Relaxed structures: GaAs0.375Sb0.625/Al0.5Ga0.5As0.4375Sb0.5625 on InP(001)

Each layer is strained to the substrate's lattice, and an alloy is one quasirandom cell.

A superlattice of the two layers (Al12As22Ga36Sb26), relaxed in r2SCAN:
96
Lattice="8.3226 0 0 0 8.3226 0 0 0 35.8364" pbc="T T T"
Ga 4.063 4.229 0.724
Ga 0.116 4.169 0.801
Ga 0.092 8.313 0.839
Ga 4.091 8.26 0.755
Sb 6.225 4.167 2.238
As 2.116 4.172 2.252
As 2.118 8.315 2.254
Sb 6.225 8.316 2.284
Ga 2.114 2.081 3.675
Ga 2.147 6.243 3.653
Ga 6.227 2.092 3.828
Ga 6.154 6.23 3.814
As 0.032 2.084 5.132
As 4.139 2.085 5.16
Sb 0.025 6.238 5.23
As 4.118 6.239 5.168
Ga 4.147 0.005 6.545
Ga 4.144 4.157 6.55
Ga 0.012 0.135 6.651
Ga 0.014 4.026 6.656
Sb 2.114 0.046 8.186
Sb 6.208 0.042 8.192
Sb 2.114 4.115 8.187
Sb 6.207 4.12 8.192
Ga 2.079 6.24 9.684
Ga 6.246 6.242 9.741
Ga 2.19 2.082 9.815
Ga 6.125 2.081 9.858
Sb 0.03 2.083 11.311
As 4.123 2.083 11.314
Sb 0.039 6.238 11.307
Sb 4.127 6.239 11.297
Ga 4.065 0.107 12.784
Ga 4.077 4.053 12.796
Ga 0.116 0.002 12.891
Ga 0.108 4.157 12.905
As 2.125 0.035 14.326
Sb 6.217 0.038 14.292
As 2.128 4.123 14.327
Sb 6.218 4.118 14.333
Ga 2.193 6.238 15.673
Ga 2.086 2.081 15.801
Ga 6.113 6.259 15.805
Ga 6.262 2.055 15.938
As 4.15 2.067 17.239
Sb 0.018 6.258 17.177
As 4.128 6.253 17.23
As 0.031 2.065 17.283
Ga 4.137 0.006 18.643
Ga 4.195 4.154 18.588
Al 0.02 0.063 18.746
Ga 8.263 4.11 18.67
As 6.205 4.175 20.05
As 2.109 8.311 20.109
As 6.211 8.314 20.054
Sb 2.096 4.162 20.167
Al 6.218 2.084 21.398
Al 6.159 6.248 21.481
Ga 2.095 1.955 21.579
Al 2.183 6.372 21.639
As 4.217 6.29 23.043
Sb 8.27 2.033 23.076
Sb 4.206 2.055 23.078
Sb 8.285 6.285 23.084
Ga 4.165 4.267 24.488
Al 0.003 4.158 24.628
Al 4.269 8.222 24.603
Al 8.186 8.319 24.76
Sb 2.145 4.183 26.167
Sb 6.185 4.17 26.152
Sb 2.122 8.306 26.17
As 6.168 8.301 26.167
Ga 6.129 1.976 27.634
Ga 2.202 2.08 27.75
Al 6.13 6.35 27.657
Ga 2.188 6.246 27.781
As 4.21 2.047 29.183
Sb 8.285 2.045 29.183
As 4.207 6.273 29.193
Sb 8.286 6.28 29.177
Ga 4.264 4.156 30.534
Ga 4.178 0.001 30.633
Ga 8.183 4.179 30.697
Al 8.313 8.303 30.836
Sb 2.111 4.173 32.052
As 6.174 4.186 32.133
As 2.138 8.295 32.089
As 6.189 8.3 32.146
Ga 2.094 1.987 33.488
Al 6.219 2.083 33.472
Al 6.114 6.247 33.588
Al 2.217 6.335 33.591
Sb 0.02 2.062 35.071
Sb 4.137 2.07 35.07
Sb 0.025 6.258 35.063
As 4.145 6.26 35.112
